Relaxed point defects in Ba3SrTi4O12 (I4mm)

Each is one defect in a periodic cell, named by the atoms that it adds and removes. Nearby atoms may have rearranged, and its site needn't be the most stable one. Unless it was free, the lattice is the bulk crystal's, which may come from another functional.

K in place of one Ba atom (Ba11KO48Sr4Ti16, charge +1), loosely relaxed in r2SCAN:
80
Lattice="-7.9115 7.9115 0 7.9115 7.9115 0 0 7.9115 -8.1232" pbc="T T T"
O -0.121 9.746 -6.202
O 1.925 11.778 -6.198
O -2.004 11.91 -6.19
O -3.934 13.834 -6.185
O 0.005 13.845 -6.178
O 4.024 13.889 -6.212
O -5.951 15.797 -6.187
O -1.969 15.821 -6.194
O 1.954 15.794 -6.189
O 3.961 17.702 -6.176
O -3.966 17.791 -6.185
O -0.013 17.792 -6.189
O -2.028 19.739 -6.193
O 2.044 19.721 -6.206
O 0.009 21.676 -6.217
O -0.973 8.517 -6.124
Ti 2.071 9.864 -6.071
Ti 5.924 13.624 -6.138
Ti -6.034 13.911 -6.079
Ti 1.896 13.9 -6.063
Ti -1.952 17.706 -6.052
Ti -2.149 10.076 -6.021
Ti -2.045 13.879 -6.035
Ti 1.911 17.83 -6.049
O 6.002 13.963 -4.302
O 1.945 9.835 -4.208
O -2.046 9.961 -4.165
O 1.962 13.85 -4.209
O -5.984 13.874 -4.201
O -1.949 13.886 -4.189
O -1.943 17.749 -4.224
O 1.939 17.768 -4.204
Ba -0.003 3.954 -4.057
Ba -0.009 11.867 -4.067
Ba 3.928 11.865 -4.076
Ba 3.926 15.798 -4.057
Ba 3.929 7.891 -4.046
Ba -4.032 11.92 -4.033
Sr -0.018 15.81 -3.967
Sr 0.024 7.874 -3.919
O 5.938 11.883 -2.161
O 1.988 15.817 -2.167
O 0.017 5.951 -2.11
O -1.955 7.924 -2.146
O 1.981 7.898 -2.105
O -3.954 9.911 -2.094
O 0.019 9.867 -2.141
O 3.968 9.903 -2.135
O -5.928 11.867 -2.098
O -1.981 11.902 -2.069
O 1.997 11.862 -2.128
O -3.934 13.831 -2.074
O 3.977 13.829 -2.13
O 0.015 13.85 -2.15
O -1.965 15.83 -2.129
O 0.004 17.789 -2.126
Ti -2.028 5.913 -1.983
Ti 1.94 5.906 -1.967
Ti -6.008 9.85 -1.96
Ti -2.053 9.891 -1.995
Ti 1.941 9.889 -2.001
Ti 1.926 13.844 -1.989
Ti 5.888 9.869 -1.941
Ti -1.998 13.854 -1.949
K 0.062 15.777 -0.168
O -2.008 5.906 -0.14
O 2.003 5.879 -0.107
Ba -3.991 7.892 -0.052
Ba 3.922 7.904 -0.068
O -5.901 9.908 -0.121
O -2.01 9.909 -0.123
O 2.011 9.912 -0.137
O 5.829 9.969 -0.111
Ba 0.006 11.852 -0.066
O 2.035 13.784 -0.145
O -1.979 13.874 -0.064
Ba -0.031 3.932 -0.038
Ba -0.017 7.907 -0.049
Sr -4.02 11.838 -0.045
Sr 3.88 11.902 -0.039

K in place of one Ba atom (Ba23KO96Sr8Ti32, charge -1), relaxed in r2SCAN:
160
Lattice="7.9115 7.9115 -8.1232 7.9115 7.9115 8.1232 7.9115 -7.9115 -8.1232" pbc="T T T"
Ti 13.825 -1.946 -14.177
Ti 13.827 1.964 -14.179
Ti 17.735 1.96 -14.177
O 13.877 1.955 -12.31
Sr 15.795 0.007 -12.16
O 15.844 1.96 -10.257
O 11.885 -1.983 -10.242
O 13.877 0.005 -10.249
O 11.885 1.991 -10.241
O 13.847 3.962 -10.233
O 17.821 3.961 -10.232
Ti 9.834 -5.945 -10.076
Ti 9.855 -1.984 -10.109
Ti 13.802 -1.979 -10.112
Ti 9.854 1.998 -10.108
Ti 13.802 1.993 -10.111
Ti 17.771 1.99 -10.116
Ti 13.797 5.937 -10.108
Ti 17.777 5.937 -10.113
Ti 9.834 5.961 -10.078
Ti 21.731 5.957 -10.072
O 13.824 2.008 -8.256
O 17.839 5.908 -8.252
O 9.935 -5.885 -8.235
O 9.924 -2.005 -8.249
O 9.923 2.014 -8.248
O 9.937 5.895 -8.235
O 13.824 5.915 -8.248
O 21.715 5.897 -8.233
Sr 11.837 -3.955 -8.082
Ba 11.85 0.005 -8.145
Ba 15.813 0.006 -8.147
Sr 11.838 3.967 -8.082
Ba 15.811 3.962 -8.146
Sr 19.757 3.966 -8.081
O 7.928 -5.924 -6.155
O 9.918 -3.947 -6.182
O 7.93 -1.966 -6.178
O 11.889 -1.995 -6.195
O 9.89 0.003 -6.175
O 13.864 0.005 -6.178
O 7.93 1.973 -6.178
O 11.89 2.002 -6.194
O 15.842 1.975 -6.188
O 9.92 3.953 -6.18
O 13.839 3.959 -6.183
O 17.832 3.959 -6.185
O 7.928 5.931 -6.153
O 11.898 5.917 -6.188
O 15.846 5.945 -6.185
O 19.795 5.916 -6.187
O 13.868 7.916 -6.167
O 17.803 7.916 -6.17
Ti 13.816 -1.965 -6.051
Ti 13.817 1.978 -6.051
Ti 9.824 5.969 -6.052
O 9.902 7.915 -6.146
O 21.759 7.914 -6.143
Ti 13.811 9.893 -6.05
Ti 5.902 -1.969 -6.049
Ti 9.848 -1.968 -6.048
Ti 5.902 1.986 -6.049
Ti 9.848 1.985 -6.048
Ti 17.757 1.975 -6.046
Ti 13.811 5.945 -6.05
Ti 17.761 5.946 -6.046
Ti 17.761 9.891 -6.047
O 5.967 -1.94 -4.187
O 9.87 -1.947 -4.188
O 13.886 1.946 -4.2
O 5.967 1.951 -4.187
O 9.87 1.957 -4.187
O 5.965 5.966 -4.184
O 9.87 5.962 -4.183
O 13.884 5.968 -4.188
O 17.778 5.962 -4.187
O 9.869 9.87 -4.185
O 13.883 9.865 -4.189
O 17.778 9.871 -4.187
Ba 7.897 -3.947 -4.078
Ba 11.857 -3.948 -4.084
Ba 11.855 0.005 -4.08
Ba 7.897 3.961 -4.078
Ba 11.859 3.961 -4.084
Ba 15.809 3.96 -4.078
Ba 19.765 3.96 -4.082
Ba 11.858 7.917 -4.078
Ba 19.76 7.917 -4.075
Sr 7.888 0.006 -4.025
Sr 15.795 0.006 -3.988
Sr 15.798 7.918 -4.018
O 3.978 -1.978 -2.114
O 7.936 -1.95 -2.129
O 11.887 -1.98 -2.117
O 5.965 0.005 -2.123
O 9.885 0.004 -2.119
O 13.86 0.004 -2.122
O 3.977 1.987 -2.114
O 7.936 1.959 -2.128
O 11.888 1.988 -2.116
O 15.839 1.974 -2.13
O 5.935 3.96 -2.109
O 9.91 3.96 -2.108
O 13.849 3.962 -2.105
O 17.816 3.96 -2.105
O 11.888 5.93 -2.119
O 7.932 5.96 -2.132
O 15.843 5.957 -2.129
O 9.88 7.916 -2.122
O 13.879 7.915 -2.12
O 17.789 7.915 -2.118
O 11.887 9.901 -2.118
O 15.842 9.874 -2.128
O 13.848 11.868 -2.107
O 17.817 11.87 -2.105
Ti 5.885 1.989 -1.983
Ti 9.865 1.987 -1.988
Ti 9.861 5.935 -1.992
Ti 13.805 5.926 -1.984
Ti 13.804 9.911 -1.983
Ti 13.821 1.97 -1.947
O 5.913 2.009 -0.124
O 9.927 2.015 -0.128
O 13.805 2.025 -0.108
O 5.912 5.913 -0.133
O 9.926 5.907 -0.134
O 13.822 5.911 -0.124
O 9.926 9.925 -0.134
O 13.822 9.921 -0.123
Ba 3.93 0.008 -0.011
Ba 7.9 0.007 -0.025
Ba 11.864 0.007 -0.012
K 15.805 0.006 -0.005
Ba 15.81 3.949 -0.013
Ba 7.899 3.959 -0.019
Sr 11.846 3.957 0.042
Ba 11.855 7.916 -0.019
Ba 15.813 7.915 -0.025
Ba 15.809 11.888 -0.01
O 3.985 2.003 1.936
O 7.935 1.975 1.938
O 11.885 2.003 1.937
O 5.926 3.962 1.94
O 9.922 3.963 1.939
O 13.837 3.966 1.947
O 7.931 5.946 1.936
O 11.886 5.918 1.932
O 9.89 7.916 1.946
O 11.885 9.912 1.933
O 13.835 11.862 1.948
O 13.865 7.914 1.951
Ti 9.845 5.95 2.078
O 5.973 5.975 3.923
O 9.861 5.971 3.929
O 9.86 9.862 3.929
Ba 7.897 3.961 4.042
Ba 11.854 3.963 4.041
Ba 11.856 7.917 4.041
O 7.927 5.944 5.993
O 9.891 7.916 6.003
